Relaxed structures: amorphous SiO2/HfO2 with an oxide layer of 75% Pm and 25% Nb

Each slab has the added oxide between SiO2 below and HfO2 above. Learned potentials melted, quenched and relaxed it. DFT then relaxed only its middle, for up to 12 steps.

A slab (Hf24Nb2O110Pm6Si24), relaxed in r2SCAN:
166
Lattice="10.5 0 0 0 10.5 0 0 0 29" pbc="T T F"
O 4.976 3.59 5.066
O 7.311 4.863 5.117
O 5.118 6.359 5.126
O 6.064 8.851 5.178
O 5.819 0.955 5.267
O 8.28 0.032 5.398
O 0.345 1.408 5.444
O 8.697 2.614 5.372
O 3.318 1.573 5.544
Si 5.746 4.946 5.582
Si 4.845 2.131 5.818
O 3.46 8.271 5.781
Si 6.719 10.214 5.803
Si 9.296 1.217 5.948
Si 8.514 4.124 5.929
O 9.864 5.05 5.875
Si 5.002 7.804 5.856
Si 1.825 1.175 6.122
O 1.703 10.051 6.128
O 1.164 7.209 6.333
Si 2.095 8.552 6.608
Si 0.31 5.913 6.907
O 5.679 4.941 7.215
O 5.481 2.404 7.328
O 1.847 2.175 7.41
O 7.958 3.794 7.426
O 6.62 9.999 7.44
O 5.318 7.782 7.456
O 9.252 0.925 7.577
O 1.253 4.799 7.639
Si 6.4 3.652 7.899
O 9.771 6.56 7.932
O 2.117 8.838 8.206
Si 1.799 3.466 8.388
Si 5.643 9.071 8.389
O 8.858 8.914 8.606
O 4.357 10.012 8.707
Si 8.978 0.048 8.912
O 3.288 3.904 8.879
O 7.413 6.53 8.924
Si 8.854 7.324 8.97
O 2.193 0.716 9.293
Si 2.869 9.772 9.311
O 6.533 3.984 9.454
O 7.755 0.745 9.742
O 0.912 2.894 9.667
O 10.229 0.358 9.887
Si 6.579 5.54 9.914
O 6.219 8.678 9.87
O 4.973 5.85 10.062
Si 0.985 1.329 10.169
Si 3.639 4.802 10.169
O 9.431 7.067 10.458
O 2.553 5.775 10.779
O 2.761 9.36 10.91
Si 7.299 1.158 11.248
O 6.206 2.333 11.274
O 3.93 1.079 11.433
O 4.101 3.811 11.391
O 7.303 5.684 11.368
Si 6.353 8.861 11.511
O 1.387 1.085 11.735
Si 8.489 6.767 11.741
Si 4.726 2.39 11.893
O 6.527 10.399 11.869
Si 2.738 0.135 12.026
O 7.726 8.149 12.079
O 8.461 1.592 12.28
Pm 3.983 6.484 12.412
O 5.162 8.282 12.373
O 9.437 6.245 12.917
O 4.669 2.422 13.496
O 1.367 4.297 13.523
O 2.795 10.331 13.585
Nb 0.702 5.946 13.691
O 2.271 6.996 13.753
Si 8.275 1.562 13.919
O 4.916 5.272 14.136
O 7.973 0.097 14.465
O 7.179 2.696 14.485
O 9.644 2.134 14.588
Pm 1.438 2.322 14.88
Nb 5.238 3.642 14.901
O 0.437 6.056 15.462
Pm 7.162 8.925 15.559
O 3.576 3.546 15.71
Pm 3.345 9.574 15.744
Pm 3.037 5.987 16.054
O 9.007 7.798 16.1
O 4.935 7.612 16.155
O 5.559 0.045 16.311
O 1.559 0.445 16.34
Pm 8.605 3.417 16.253
O 0.458 3.626 16.323
O 6.272 4.275 16.414
O 1.872 7.989 16.544
Hf 0.042 7.326 17.155
O 7.044 2.281 17.922
O 9.465 5.394 17.861
O 1.621 5.676 17.921
O 9.641 2.138 17.997
O 4.262 5.666 18.02
Hf 0.588 0.628 18.066
Hf 5.438 7.497 18.12
O 7.031 8.816 18.126
O 4.227 9.299 18.115
O 10.102 9.269 18.083
Hf 5.676 0.545 18.227
O 1.756 2.329 18.187
O 4.53 2.262 18.153
Hf 0.592 3.983 18.337
Hf 5.769 4.001 18.435
O 6.752 6.011 18.623
O 1.934 0.274 19.507
Hf 8.609 9.303 19.486
O 7.239 0.39 19.605
Hf 8.335 2.123 19.587
Hf 3.147 2.249 19.622
Hf 8.437 5.564 19.601
Hf 2.941 5.794 19.615
O 1.922 7.545 19.703
Hf 3.052 9.146 19.72
O 7.225 3.866 19.842
O 1.972 4.05 19.914
O 9.738 0.493 20.038
O 9.753 3.919 20.029
O 9.255 7.421 19.958
O 4.536 7.466 20.024
O 4.467 0.504 20.073
O 4.481 3.975 20.07
O 3.318 2.211 21.725
O 8.569 2.207 21.724
O 3.32 5.704 21.72
O 8.567 5.709 21.72
O 3.317 9.22 21.717
O 8.566 9.219 21.716
O 0.593 2.209 21.923
O 5.843 2.206 21.914
O 0.59 5.706 21.917
O 5.841 5.702 21.921
O 0.591 9.211 21.913
O 5.84 9.206 21.917
Hf 4.724 0.456 22.206
Hf 9.974 0.459 22.208
Hf 4.725 3.953 22.211
Hf 9.977 3.956 22.212
Hf 4.73 7.455 22.207
Hf 9.978 7.459 22.204
Hf 2.061 2.208 23.311
Hf 7.308 2.204 23.306
Hf 2.063 5.706 23.302
Hf 7.313 5.703 23.305
Hf 2.062 9.211 23.301
Hf 7.313 9.208 23.302
O 0.909 0.456 23.735
O 3.351 0.459 23.679
O 6.157 0.456 23.732
O 8.6 0.456 23.681
O 0.912 3.96 23.737
O 3.353 3.958 23.683
O 6.16 3.952 23.736
O 8.6 3.958 23.68
O 0.915 7.459 23.726
O 3.354 7.46 23.672
O 6.166 7.454 23.732
O 8.605 7.46 23.673

A slab (Hf24Nb2O110Pm6Si24), relaxed in r2SCAN:
166
Lattice="10.5 0 0 0 10.5 0 0 0 30" pbc="T T F"
O 4.485 0.013 5.01
O 4.401 7.62 5.073
O 4.502 2.638 5.557
Si 3.951 9.093 5.609
O 2.312 8.982 5.65
O 3.802 5.15 5.752
Si 5.057 1.201 6.007
O 6.688 1.162 6.172
O 2.048 3.235 6.384
Si 3.596 3.694 6.401
Si 4.222 6.594 6.354
O 0.42 6.954 6.787
Si 1.615 8.083 6.859
O 10.227 4.294 7.01
O 8.996 0.065 7.059
O 5.656 6.439 7.096
O 4.698 9.013 7.073
O 8.428 6.353 7.285
O 2.917 7.122 7.268
Si 7.608 0.792 7.488
O 4.47 0.941 7.524
Si 0.862 3.185 7.485
Si 9.959 5.845 7.526
O 0.477 1.61 7.668
O 0.916 9.347 7.66
Si 10.395 0.1 7.921
O 4.059 3.789 7.948
Si 6.963 6.134 7.988
Si 5.059 10.08 8.221
O 6.933 4.547 8.279
O 8.03 2.126 8.36
O 6.671 10.283 8.387
O 1.39 3.783 8.911
O 10.142 5.981 9.133
Si 7.555 3.409 9.21
Si 3.09 4.039 9.274
O 6.72 7.02 9.324
O 10.238 10.301 9.548
O 3.002 5.638 9.557
O 4.439 10.016 9.662
O 8.978 3.898 9.887
O 1.164 7.762 10.098
O 3.671 2.981 10.35
Si 9.409 5.409 10.447
O 6.643 3.048 10.467
Si 0.656 9.263 10.513
Si 2.451 6.792 10.597
O 2.021 10.146 10.584
O 3.595 7.942 10.823
Si 3.518 9.539 10.878
Pm 0.009 2.277 11.039
Si 6.733 6.925 10.998
O 8.267 6.263 11.121
O 8.554 1.358 11.269
O 10.409 4.951 11.621
O 5.655 5.918 11.61
Si 7.194 2.076 11.669
O 6.668 8.33 11.78
O 5.922 1.103 11.918
O 10.397 9.21 11.929
O 2.285 6.049 11.964
Nb 3.982 1.965 12.085
O 2.061 2.398 12.091
O 3.948 10.238 12.25
O 4.77 3.347 12.864
O 7.487 2.901 13.05
O 10.206 3.061 13.208
Pm 4.075 5.604 13.152
Si 10.242 4.705 13.255
Pm 6.03 9.719 13.385
Si 10.484 9.69 13.499
O 0.911 0.503 13.638
Hf 1.659 2.774 14.033
O 1.154 4.874 14.021
O 8.95 10.014 14.004
O 3.408 1.549 14.076
O 9.161 5.558 14.058
O 2.972 7.344 14.455
O 0.585 8.62 14.549
Si 7.213 2.418 14.563
O 5.975 1.358 14.655
O 3.222 3.916 14.881
O 5.64 6.722 14.918
O 8.447 1.696 15.313
O 4.511 9.422 15.306
O 6.519 3.671 15.354
Si 8.606 0.066 15.534
Hf 4.586 2.7 15.515
Pm 2.196 10.225 15.522
Pm 7.665 5.806 15.677
Pm 0.995 6.6 15.726
O 7.202 9.746 15.698
O 1.184 1.922 15.805
Nb 4.182 7.466 15.858
O 0.325 4.396 16.624
O 3.399 5.913 16.608
O 4.04 1.15 16.71
O 9.614 10.324 16.759
Si 0.845 2.921 17.006
O 2.219 8.317 16.974
Hf 5.644 10.134 16.983
O 9.218 6.874 17.078
O 8.087 4.437 17.386
O 4.93 8.232 17.519
O 4.895 3.748 17.581
O 6.774 1.336 17.76
O 2.251 3.106 17.841
O 10.203 2.372 17.99
O 1.737 0.268 18.16
Hf 6.792 3.208 18.311
Hf 3.244 4.901 18.318
O 1.268 6.046 18.36
Hf 9.794 4.78 18.481
O 6.991 9.266 18.474
Hf 10.224 0.426 18.672
Hf 3.226 1.393 18.682
Hf 8.488 7.854 18.714
O 4.701 0.031 18.861
O 6.834 6.613 18.912
Hf 1.775 7.903 18.927
O 10.397 8.85 19.082
O 3.579 6.69 19.271
Hf 5.343 7.643 19.54
O 8.466 3.458 19.678
O 9.391 6.272 19.733
O 8.512 0.331 19.943
Hf 6.438 0.405 19.893
O 5.846 2.47 19.946
O 3.487 3.973 20.131
O 0.558 4.136 20.069
O 0.381 1.222 20.48
O 3.161 1.438 20.654
O 2.215 8.47 20.848
O 5.835 9.164 20.786
O 8.379 8.226 20.875
Hf 9.755 2.949 21.138
Hf 2.02 4.632 21.504
Hf 4.713 2.905 21.637
O 5.369 6.818 21.614
Hf 9.501 6.528 21.743
Hf 9.392 9.977 21.717
O 5.584 0.897 21.838
O 1.04 6.267 21.983
Hf 1.943 1.176 22.218
O 9.133 4.601 22.264
Hf 6.806 8.219 22.299
O 9.092 1.433 22.361
O 1.191 3.104 22.39
O 3.825 4.728 22.492
O 0.658 10.231 22.521
O 6.613 3.308 22.556
O 10.071 8.142 22.769
Hf 1.662 8.3 22.773
O 7.748 9.899 22.917
O 3.659 1.919 23.042
O 7.869 6.641 23.006
Hf 7.381 1.557 23.476
Hf 4.467 6.441 23.515
O 2.779 10.033 23.474
Hf 4.699 10.484 23.455
O 5.265 8.512 23.625
Hf 7.505 4.684 23.69
O 2.712 7.173 24.017
O 5.851 5.442 24.489
O 5.939 0.865 24.646
O 8.104 3.028 24.595

A slab (Hf24Nb2O110Pm6Si24), relaxed in r2SCAN:
166
Lattice="10.5 0 0 0 10.5 0 0 0 29" pbc="T T F"
O 0.985 2.749 5.008
O 1.237 5.369 5.135
O 4.037 5.784 5.206
O 2.121 0.061 5.382
O 10.129 0.573 5.383
O 2.299 7.861 5.36
O 9.185 4.072 5.591
Si 1.067 1.28 5.717
Si 0.334 4.105 5.705
O 6.572 4.59 5.694
Si 2.515 6.272 5.683
O 8.583 8.67 5.687
O 7.373 2.01 5.77
O 6.233 7.219 5.754
Si 5.492 5.781 6.02
Si 7.741 3.559 6.222
O 6.373 9.893 6.227
Si 1.964 9.177 6.257
Si 9.562 9.841 6.295
Si 7.108 8.425 6.386
Si 7.122 0.737 6.785
O 0.416 9.106 6.807
O 8.574 0.166 7.312
O 1.441 1.63 7.286
O 0.587 4.054 7.306
O 2.531 6.176 7.3
O 5.068 5.57 7.58
O 2.905 9.26 7.583
O 7.752 3.458 7.877
O 3.155 3.699 7.851
O 7.347 8.009 7.946
O 6.284 1.317 8.042
Si 1.657 3.068 8.022
Si 3.575 5.255 8.135
Si 7.034 2.472 8.964
Si 2.67 9.099 9.16
Si 7.24 7.481 9.462
O 1.264 3.148 9.583
O 1.108 9.426 9.562
O 5.884 3.411 9.656
O 6.52 6.054 9.735
O 3.057 7.65 9.719
O 3.949 5.244 9.781
O 8.808 7.282 9.827
O 8.089 1.891 9.997
O 3.58 10.212 9.954
Si 5.536 4.872 10.218
O 6.466 8.551 10.418
O 10.364 5.248 10.656
Si 0.606 3.806 10.908
Si 9.598 6.627 11.056
Si 0.637 9.288 11.11
O 0.341 7.65 11.407
O 10.007 10.324 11.471
Pm 2.648 6.648 11.601
Si 3.343 10.276 11.553
O 10.221 2.735 11.66
O 5.545 4.783 11.848
Si 6.327 9.355 11.809
O 7.239 0.136 11.902
Nb 8.735 1.436 11.893
O 1.894 4.242 11.879
O 2.118 9.211 11.935
O 2.678 1.158 11.979
O 4.765 9.786 12.245
O 8.568 6.503 12.28
O 7.406 2.882 12.391
O 4.704 2.534 12.84
Si 6.006 3.482 12.788
Hf 2.766 2.789 13.018
O 6.703 8.372 13.088
O 3.703 7.262 13.446
Si 8.021 7.395 13.554
O 9.143 1.218 13.652
O 9.172 8.342 14.086
O 6.032 3.949 14.394
O 3.327 4.419 14.413
O 1.677 2.292 14.616
O 7.359 6.373 14.583
Pm 5.344 9.518 14.97
O 3.468 0.265 15.098
O 9.439 4.215 15.233
Hf 3.412 6.533 15.186
O 6.758 0.793 15.339
Si 4.667 4.034 15.335
Pm 9.021 10.216 15.254
O 1.5 6.473 15.61
Hf 7.746 4.834 15.765
Nb 1.985 0.928 16.012
Pm 0.93 4.149 16.005
O 0.829 9.953 15.995
O 4.896 5.42 16.1
O 4.177 2.824 16.276
O 7.275 8.774 16.293
O 4.017 8.076 16.36
Si 7.099 1.589 16.709
O 7.004 3.196 16.711
O 0.789 2.11 17.038
O 8.568 1.106 17.211
Pm 1.307 8.086 17.341
O 8.441 5.863 17.366
O 2.941 0.786 17.769
O 5.987 1.064 17.834
O 2.727 6.232 17.913
Hf 7.541 7.835 17.934
Hf 4.307 2.364 18.244
O 6.117 6.365 18.17
O 9.698 7.698 18.264
Hf 4.372 7.459 18.357
O 0.502 4.483 18.49
O 5.784 8.846 18.756
Pm 9.75 2.209 18.893
O 2.89 3.463 19.018
O 2.959 8.738 18.986
Hf 9.545 5.654 19.12
O 0.63 9.7 19.106
O 5.548 3.482 19.239
O 8.089 9.4 19.306
O 8.297 4.138 19.474
Hf 2.361 5.215 19.549
Hf 2.444 0.086 19.605
Hf 6.388 0.113 19.597
Hf 6.477 5.046 19.648
O 4.401 0.969 19.997
Hf 9.753 8.762 20.015
O 7.869 1.319 20.139
O 4.29 6.214 20.063
O 0.736 6.645 20.106
O 8.01 6.752 20.114
O 1.013 1.431 20.158
O 2.648 5.204 21.736
O 6.157 5.209 21.732
O 9.655 5.208 21.738
O 2.65 10.452 21.734
O 6.159 10.455 21.732
O 9.66 10.455 21.727
O 2.653 2.476 21.934
O 6.156 2.48 21.924
O 9.654 2.482 21.925
O 2.663 7.729 21.931
O 6.162 7.732 21.922
O 9.665 7.73 21.93
Hf 0.902 1.362 22.217
Hf 4.405 1.364 22.219
Hf 7.907 1.364 22.213
Hf 0.912 6.612 22.224
Hf 4.412 6.615 22.217
Hf 7.912 6.615 22.218
Hf 2.654 3.947 23.319
Hf 6.157 3.949 23.313
Hf 9.654 3.948 23.319
Hf 2.663 9.198 23.319
Hf 6.165 9.197 23.314
Hf 9.665 9.2 23.315
O 0.9 2.795 23.746
O 4.408 2.799 23.744
O 7.904 2.798 23.742
O 0.906 5.237 23.696
O 4.404 5.239 23.685
O 7.903 5.241 23.691
O 4.418 8.047 23.746
O 7.911 8.048 23.744
O 0.906 10.487 23.688
O 4.408 10.489 23.687
O 7.916 10.489 23.683
O 0.916 8.045 23.751

A slab (Hf24Nb2O110Pm6Si24), relaxed in r2SCAN:
166
Lattice="10.5 0 0 0 10.5 0 0 0 29" pbc="T T F"
O 3.092 10.142 5.044
O 5.09 1.649 5.062
O 2.459 2.173 5.077
O 7.808 2.2 5.326
O 2.63 7.328 5.351
Si 3.602 1.123 5.547
O 10.441 2.784 5.641
O 6.095 4.151 5.588
O 2.141 4.635 5.735
O 9.418 0.23 5.805
Si 6.279 2.517 5.778
O 0.182 6.115 5.797
Si 3.26 8.761 5.894
Si 1.507 3.139 5.974
Si 9.194 1.832 6.103
Si 1.749 6.162 6.127
O 4.846 8.746 6.118
O 8.343 5.433 6.234
O 9.32 8.074 6.361
O 6.265 6.781 6.534
Si 6.777 5.261 6.578
Si 9.443 6.507 6.733
O 7.219 9.412 6.656
Si 8.832 9.543 6.757
Si 6.088 8.315 7.024
O 3.617 1.126 7.178
O 6.202 2.205 7.377
O 2.619 8.9 7.372
O 1.699 2.822 7.569
O 8.988 1.961 7.728
O 1.749 6.509 7.734
O 6.53 4.688 8.078
Si 3.077 2.262 8.205
O 4.138 3.494 8.305
O 9.324 9.931 8.256
O 9.465 6.393 8.364
Si 2.61 7.685 8.447
Si 5.746 3.326 8.455
O 5.972 8.357 8.657
O 3.969 6.852 8.76
Si 9.22 0.891 8.894
O 0.091 1.321 9.55
O 2.655 1.676 9.707
Si 5.132 7.469 9.716
O 2.005 8.326 9.754
O 7.986 0.91 9.921
O 6.316 2.971 9.929
Si 9.845 6.454 9.968
O 5.994 6.202 10.245
O 0.626 5.668 10.544
O 10.072 8.026 10.531
Si 1.306 1.297 10.574
O 8.554 5.75 10.722
Si 7.413 2.133 10.782
O 4.623 8.274 10.976
Si 1.02 8.665 10.969
O 1.233 10.283 11.227
Si 7.146 6.186 11.341
O 8.682 2.932 11.404
O 0.892 2.444 11.703
O 7.48 7.668 11.921
O 6.554 1.567 12.007
O 1.601 7.943 12.321
O 4.108 0.406 12.4
Si 9.936 2.784 12.462
O 4.468 3.138 12.492
O 6.518 5.146 12.537
Si 5.087 1.606 12.631
Pm 1.356 5.644 12.606
O 3.721 5.629 12.88
Pm 3.801 8.721 12.897
Si 4.954 4.63 13.07
O 10.032 4.207 13.28
Si 7.46 8.389 13.357
O 9.667 1.612 13.525
O 7.379 9.987 13.494
O 6.014 7.851 13.924
O 8.813 7.859 14.173
O 5.492 1.616 14.268
O 5.374 4.238 14.609
Pm 7.751 4.539 14.724
O 2.689 1.202 14.944
O 0.706 6.659 15.034
Hf 7.098 0.586 15.121
O 0.827 9.594 15.24
Nb 3.95 2.481 15.277
O 3.648 7.969 15.259
Pm 0.085 1.216 15.47
Nb 10.213 8.132 15.494
O 8.007 2.488 15.682
O 2.843 3.869 15.74
O 7.134 6.376 15.935
Hf 5.605 7.862 15.895
O 5.688 9.835 15.872
O 8.691 10.043 15.855
Pm 2.567 6.221 16.695
Pm 2.955 9.804 16.799
O 4.347 1.909 17.004
O 9.357 7.905 17.238
O 9.11 4.638 17.349
O 1.423 8.129 17.346
O 1.646 1.286 17.508
O 6.905 1.011 17.566
O 9.487 1.16 17.594
O 6.688 4.397 17.645
O 1.257 4.462 17.608
O 4.372 7.533 17.638
O 6.87 8.217 17.709
Hf 8.126 2.818 17.844
Hf 7.86 6.216 17.842
Hf 8.198 9.861 17.86
Hf 2.715 3.093 18.009
O 3.842 4.848 18.113
O 4.321 9.984 18.743
Hf 0.346 1.049 19.12
Hf 5.461 1.101 19.07
Hf 0.019 4.701 19.116
Hf 0.338 8.046 19.076
Hf 5.432 8.297 19.143
Hf 5.417 4.403 19.165
O 9.551 9.735 19.249
O 9.515 2.92 19.317
O 9.363 6.417 19.267
O 4.229 2.682 19.404
O 6.441 6.313 19.479
O 1.526 2.821 19.625
O 6.801 2.752 19.561
O 1.445 6.364 19.584
O 1.504 9.825 19.573
O 6.766 9.895 19.606
O 0.337 1.089 21.235
O 5.586 1.084 21.247
O 0.332 4.584 21.236
O 5.582 4.579 21.249
O 0.334 8.086 21.237
O 5.583 8.075 21.248
O 2.866 1.083 21.431
O 8.114 1.081 21.441
O 2.862 4.588 21.433
O 8.109 4.579 21.449
O 2.863 8.086 21.433
O 8.112 8.081 21.444
Hf 1.748 2.835 21.714
Hf 6.997 2.829 21.735
Hf 1.747 6.336 21.717
Hf 6.997 6.33 21.735
Hf 1.748 9.836 21.717
Hf 7 9.831 21.731
Hf 4.332 1.082 22.828
Hf 9.589 1.082 22.826
Hf 4.33 4.583 22.829
Hf 9.589 4.58 22.828
Hf 4.331 8.082 22.829
Hf 9.587 8.082 22.827
O 0.385 2.835 23.193
O 3.185 2.834 23.244
O 5.627 2.829 23.208
O 0.383 6.333 23.194
O 3.185 6.336 23.248
O 5.628 6.327 23.208
O 0.383 9.837 23.192
O 5.627 9.831 23.198
O 8.442 2.829 23.261
O 8.443 6.333 23.257
O 3.184 9.834 23.251
O 8.441 9.833 23.257

A slab (Hf24Nb2O110Pm6Si24), relaxed in r2SCAN:
166
Lattice="10.5 0 0 0 10.5 0 0 0 30" pbc="T T F"
O 4.387 8.602 5.474
O 2.157 7.042 5.614
O 7.006 9.18 5.639
O 1.742 9.541 5.692
O 4.971 0.527 5.884
O 9.665 8.575 5.902
Si 2.89 8.423 6.05
Si 5.517 9.542 6.191
O 5.868 2.868 6.329
O 10.315 5.756 6.294
O 10.125 0.453 6.422
O 2.182 4.626 6.354
O 7.888 6.806 6.398
O 8.047 4.34 6.498
Si 8.16 8.385 6.473
Si 0.329 9.527 6.512
O 3.144 2.26 6.637
Si 1.388 6 6.591
Si 4.702 1.822 6.795
O 0.4 2.81 6.812
Si 8.85 5.644 6.962
Si 1.938 3.24 7.116
Si 7.188 3.207 7.22
Si 9.874 1.693 7.394
O 8.286 2.009 7.376
O 3.113 8.473 7.667
O 5.635 9.435 7.804
O 0.643 9.047 8.049
O 1.496 6.551 8.123
O 8.072 8.752 8.067
O 4.987 1.571 8.388
O 8.966 5.626 8.586
Si 1.843 8.073 8.591
O 1.97 3.516 8.701
O 6.578 3.609 8.69
O 10.328 1.296 8.878
Si 6.776 9.222 8.931
O 6.791 7.555 9.493
Si 8.079 6.551 9.746
O 8.871 3.179 9.925
Si 7.338 3.676 10.149
O 6.942 10.285 10.071
O 1.957 7.953 10.21
Si 10.026 2.134 10.267
Si 1.954 3.841 10.278
Pm 4.662 1.779 10.512
O 1.391 5.337 10.476
O 7.459 5.262 10.64
O 8.974 7.343 10.83
O 0.848 2.809 10.864
O 3.307 3.611 11.102
O 4.995 8.007 11.115
O 6.547 2.817 11.23
Si 1.781 6.684 11.22
O 3.777 10.369 11.425
O 9.546 1.268 11.597
Pm 8.424 9.533 11.578
Si 4.791 9.364 12.048
O 3.157 6.369 12.086
Si 4.649 6.976 12.327
O 0.679 6.914 12.372
O 6.135 10.119 12.609
O 5.503 5.726 12.843
O 4.527 2.136 13.027
O 8.962 3.67 13.006
Pm 8.083 5.905 13.004
Si 9.204 2.104 13.084
O 7.784 8.183 13.13
O 4.621 8.276 13.404
O 7.921 1.164 13.473
Pm 3.817 4.23 13.668
Nb 6.018 1.451 13.847
Si 0.916 6.804 13.977
O 10.368 1.625 14.127
O 1.85 8.094 14.336
O 1.662 5.434 14.489
O 9.904 6.952 14.577
Hf 6.543 8.778 14.565
O 6.219 2.933 14.934
O 6.923 6.785 15.026
O 5.512 0.124 15.061
O 0.378 9.889 15.521
Si 0.037 0.992 15.618
Si 1.7 8.921 15.732
O 4.198 5.546 15.759
O 3.753 2.842 15.914
O 7.981 9.233 15.938
O 2.987 9.743 16.141
O 5.268 8.3 16.157
O 1.341 1.724 16.255
Nb 5.641 6.398 16.507
Hf 9.335 7.702 16.497
O 9.246 1.188 16.551
O 6.782 4.768 16.665
Pm 1.62 5.451 16.847
O 1.145 7.762 16.772
Hf 5.714 3.01 16.939
Si 2.687 2.223 16.965
O 9.892 5.768 16.986
Hf 4.711 9.985 17.195
O 6.159 1.032 17.291
Hf 7.993 0.045 17.653
O 7.744 6.957 17.682
O 2.212 3.455 17.943
O 3.515 1.239 17.962
Hf 8.371 4.866 17.981
O 9.553 8.986 18.045
O 7.305 3.037 18.304
O 5.025 6.818 18.275
O 6.446 9.298 18.444
O 4.842 3.956 18.549
O 9.901 3.623 18.567
O 3.605 9.28 18.791
O 2.565 5.766 19.171
O 8.847 0.52 19.437
Hf 6.734 7.571 19.45
O 7.242 5.415 19.639
Hf 3.112 3.933 19.715
Hf 3.245 7.578 19.688
O 0.799 0.449 19.767
Hf 10.049 2.211 19.853
Hf 6.502 3.602 20.047
Hf 10.075 9.321 19.953
Pm 2.927 0.532 20.188
O 1.403 8.266 20.406
O 1.565 2.775 20.488
O 8.408 8.157 20.472
O 4.656 2.707 20.594
O 8.286 2.824 20.638
O 4.968 7.736 20.605
O 3.095 4.205 22.184
O 6.597 4.202 22.183
O 10.095 4.205 22.182
O 3.102 9.451 22.179
O 6.597 9.454 22.181
O 10.103 9.456 22.178
O 3.098 1.677 22.37
O 6.594 1.677 22.374
O 10.096 1.679 22.376
O 3.096 6.926 22.38
O 6.6 6.924 22.371
O 10.092 6.928 22.377
Hf 1.347 2.795 22.662
Hf 4.845 2.796 22.664
Hf 8.345 2.794 22.665
Hf 1.345 8.042 22.662
Hf 4.849 8.042 22.663
Hf 8.346 8.044 22.662
Hf 3.099 0.207 23.761
Hf 6.595 0.209 23.765
Hf 10.098 0.207 23.763
Hf 3.093 5.456 23.77
Hf 6.596 5.458 23.767
Hf 10.091 5.457 23.768
O 1.344 4.161 24.138
O 4.843 4.164 24.139
O 8.344 4.164 24.138
O 1.351 9.411 24.134
O 4.85 9.414 24.136
O 8.35 9.417 24.13
O 1.35 1.353 24.186
O 4.844 1.357 24.192
O 8.344 1.357 24.192
O 1.34 6.603 24.192
O 4.849 6.605 24.19
O 8.342 6.609 24.197
